Relaxed crystal structures

LuAcS3 (Pnma), relaxed in r2SCAN:
{"group": "Pnma", "cell": {"a": 7.434, "b": 9.998, "c": 6.857}, "sites": [["Ac", "4c", 0.0859, 0.25, 0.9716], ["Lu", "4b", 0, 0, 0.5], ["S", "4c", 0.466, 0.25, 0.1152], ["S", "8d", 0.3081, 0.0579, 0.6852]]}

BaLu2S4 (Cmcm), relaxed in r2SCAN:
{"group": "Cmcm", "cell": {"a": 3.969, "b": 12.939, "c": 13.454}, "sites": [["Ba", "4c", 0, 0.3895, 0.25], ["Lu", "8f", 0, 0.135, 0.0668], ["S", "4c", 0, 0.0698, 0.25], ["S", "8f", 0, 0.2338, 0.6081], ["S", "4b", 0, 0.5, 0]]}

KLuGeS4 (P21), relaxed in r2SCAN:
{"group": "P2_1", "cell": {"a": 6.416, "b": 6.64, "c": 8.608, "beta": 107.5}, "sites": [["K", "2a", 0.2619, 0.75, 0.0631], ["Lu", "2a", 0.2297, 0.7319, 0.5504], ["Ge", "2a", 0.2245, 0.2681, 0.3282], ["S", "2a", 0.4408, 0.3393, 0.5743], ["S", "2a", 0.0144, 0.998, 0.3035], ["S", "2a", 0.9721, 0.5063, 0.2848], ["S", "2a", 0.4313, 0.2699, 0.1683]]}

LuYAc2S6 (P21/c), relaxed in r2SCAN:
{"group": "P2_1/n", "cell": {"a": 6.898, "b": 7.49, "c": 10.069, "beta": 90.16}, "sites": [["Ac", "4e", 0.9709, 0.0861, 0.2503], ["Lu", "2b", 0.5, 0, 0], ["Y", "2c", 0.5, 0, 0.5], ["S", "4e", 0.1207, 0.4613, 0.2528], ["S", "4e", 0.6816, 0.3064, 0.061], ["S", "4e", 0.687, 0.3111, 0.4398]]}
